Relaxed surfaces of SiFe3 (Fm-3m)

Miller indices refer to the conventional cell with roughly a = 5.6 Å. A slab's termination, or an adsorbate's site, needn't be the most stable one. Unless it was free, the lattice is the bulk crystal's, which may come from another functional.

A (110) slab (15 Fe and 5 Si atoms, net moment 29.9 μB), relaxed in RPBE:
20
Lattice="3.9932 0 0 0 5.6473 0 0 0 22.1265" pbc="T T F"
Fe 0 2.824 7.032
Si 0 0 7.054
Fe 1.997 1.364 7.065
Fe 1.997 4.283 7.065
Fe 0 1.425 9.04
Fe 0 4.223 9.04
Fe 1.997 0 9.077
Si 1.997 2.824 9.067
Si 0 0 11.063
Fe 1.997 1.41 11.063
Fe 0 2.824 11.063
Fe 1.997 4.238 11.063
Fe 1.997 0 13.049
Fe 0 1.425 13.086
Si 1.997 2.824 13.06
Fe 0 4.223 13.086
Si 0 0 15.072
Fe 1.997 1.364 15.062
Fe 0 2.824 15.094
Fe 1.997 4.283 15.062

A (110) slab with H added as an adsorbate (30 Fe, 1 H and 10 Si atoms, net moment 59.8 μB), relaxed in RPBE with the first 24 atoms held:
41
Lattice="3.9932 5.6473 0 -3.9932 5.6473 0 0 0 22.1265" pbc="T T F"
Si 0 0 5.804
Fe 0 2.824 5.782
Fe -1.997 4.283 5.815
Fe 1.997 4.283 5.815
Si 0 5.647 5.804
Fe -1.997 7.011 5.815
Fe 1.997 7.011 5.815
Fe 0 8.471 5.782
Fe 0 1.425 7.79
Si -1.997 2.824 7.817
Si 1.997 2.824 7.817
Fe 0 4.223 7.79
Fe -1.997 5.647 7.827
Fe 1.997 5.647 7.827
Fe 0 7.072 7.79
Fe 0 9.87 7.79
Si 0 0 9.813
Fe 0 2.824 9.813
Fe -1.997 4.238 9.813
Fe 1.997 4.238 9.813
Si 0 5.647 9.813
Fe -1.997 7.057 9.813
Fe 1.997 7.057 9.813
Fe 0 8.471 9.813
Fe -0.002 1.428 11.837
Si -1.997 2.823 11.81
Si 1.997 2.824 11.811
Fe -0.003 4.22 11.836
Fe 1.997 5.644 11.805
Fe -1.997 5.65 11.805
Fe 0.002 7.075 11.837
Fe 0.003 9.867 11.836
Fe -1.997 4.263 13.805
Fe 1.997 4.318 13.828
Si -3.992 5.647 13.818
Si -0.001 5.647 13.818
Fe -1.997 6.978 13.827
Fe 1.997 7.03 13.806
Fe 0.022 2.824 13.873
Fe -0.022 8.471 13.873
H 1.997 2.825 14.772

A (110) slab with H added as an adsorbate (30 Fe, 1 H and 10 Si atoms, net moment 59.9 μB), relaxed in RPBE with the first 24 atoms held:
41
Lattice="3.9932 5.6473 0 -3.9932 5.6473 0 0 0 22.1265" pbc="T T F"
Si 0 0 5.804
Fe 0 2.824 5.782
Fe -1.997 4.283 5.815
Fe 1.997 4.283 5.815
Si 0 5.647 5.804
Fe -1.997 7.011 5.815
Fe 1.997 7.011 5.815
Fe 0 8.471 5.782
Fe 0 1.425 7.79
Si -1.997 2.824 7.817
Si 1.997 2.824 7.817
Fe 0 4.223 7.79
Fe -1.997 5.647 7.827
Fe 1.997 5.647 7.827
Fe 0 7.072 7.79
Fe 0 9.87 7.79
Si 0 0 9.813
Fe 0 2.824 9.813
Fe -1.997 4.238 9.813
Fe 1.997 4.238 9.813
Si 0 5.647 9.813
Fe -1.997 7.057 9.813
Fe 1.997 7.057 9.813
Fe 0 8.471 9.813
Fe 0.002 1.427 11.829
Si 1.993 2.824 11.818
Fe 0.002 4.22 11.829
Fe -1.999 5.639 11.809
Fe 1.994 5.656 11.809
Fe -0.005 7.073 11.832
Si 1.993 8.471 11.807
Fe -0.005 9.869 11.832
Fe -2.01 4.295 13.842
Fe 1.988 4.279 13.812
Si -0.01 5.642 13.81
Si 3.983 5.653 13.81
Fe -2.005 7.015 13.812
Fe 1.983 6.999 13.842
Fe -0.016 2.824 13.861
Fe -0.022 8.471 13.85
H -1.66 2.824 14.792

A (110) slab with CH3 added as an adsorbate (1 C, 30 Fe, 3 H and 10 Si atoms, net moment 59.5 μB), relaxed in RPBE with the first 24 atoms held:
44
Lattice="3.9932 5.6473 0 -3.9932 5.6473 0 0 0 22.1265" pbc="T T F"
Si 0 0 5.804
Fe 0 2.824 5.782
Fe -1.997 4.283 5.815
Fe 1.997 4.283 5.815
Si 0 5.647 5.804
Fe -1.997 7.011 5.815
Fe 1.997 7.011 5.815
Fe 0 8.471 5.782
Fe 0 1.425 7.79
Si -1.997 2.824 7.817
Si 1.997 2.824 7.817
Fe 0 4.223 7.79
Fe -1.997 5.647 7.827
Fe 1.997 5.647 7.827
Fe 0 7.072 7.79
Fe 0 9.87 7.79
Si 0 0 9.813
Fe 0 2.824 9.813
Fe -1.997 4.238 9.813
Fe 1.997 4.238 9.813
Si 0 5.647 9.813
Fe -1.997 7.057 9.813
Fe 1.997 7.057 9.813
Fe 0 8.471 9.813
Fe -0.017 1.428 11.82
Si 1.958 2.825 11.82
Fe -0.016 4.222 11.819
Fe -2.025 5.624 11.817
Fe 1.968 5.674 11.817
Fe -0.036 7.075 11.818
Si 1.973 8.472 11.832
Fe -0.036 9.87 11.817
Fe 1.924 4.3 13.815
Si 3.93 5.64 13.782
Si -0.062 5.66 13.783
Fe -2.068 7 13.815
Fe -0.113 8.475 13.8
Fe -0.067 2.827 13.858
Fe -2.056 4.265 13.868
Fe 1.937 7.037 13.865
C -1.529 2.827 15.514
H -2.077 3.709 15.923
H 1.918 7.59 15.92
H -0.543 2.827 16.026

A (110) slab (30 Fe and 10 Si atoms, net moment 60.4 μB), relaxed in RPBE with the first 24 atoms held:
40
Lattice="3.9932 5.6473 0 -3.9932 5.6473 0 0 0 22.1265" pbc="T T F"
Si 0 0 5.804
Fe 0 2.824 5.782
Fe -1.997 4.283 5.815
Fe 1.997 4.283 5.815
Si 0 5.647 5.804
Fe -1.997 7.011 5.815
Fe 1.997 7.011 5.815
Fe 0 8.471 5.782
Fe 0 1.425 7.79
Si -1.997 2.824 7.817
Si 1.997 2.824 7.817
Fe 0 4.223 7.79
Fe -1.997 5.647 7.827
Fe 1.997 5.647 7.827
Fe 0 7.072 7.79
Fe 0 9.87 7.79
Si 0 0 9.813
Fe 0 2.824 9.813
Fe -1.997 4.238 9.813
Fe 1.997 4.238 9.813
Si 0 5.647 9.813
Fe -1.997 7.057 9.813
Fe 1.997 7.057 9.813
Fe 0 8.471 9.813
Fe -0.008 1.425 11.839
Si 1.989 2.824 11.817
Fe -0.008 4.223 11.839
Fe -2.005 5.646 11.8
Fe 1.988 5.649 11.8
Fe -0.009 7.072 11.838
Si 1.989 8.471 11.813
Fe -0.009 9.87 11.837
Fe -0.016 2.824 13.85
Fe -2.015 4.281 13.816
Fe 1.975 4.287 13.817
Si 3.973 5.645 13.829
Si -0.02 5.65 13.83
Fe -2.018 7.008 13.817
Fe 1.978 7.014 13.816
Fe -0.021 8.471 13.847
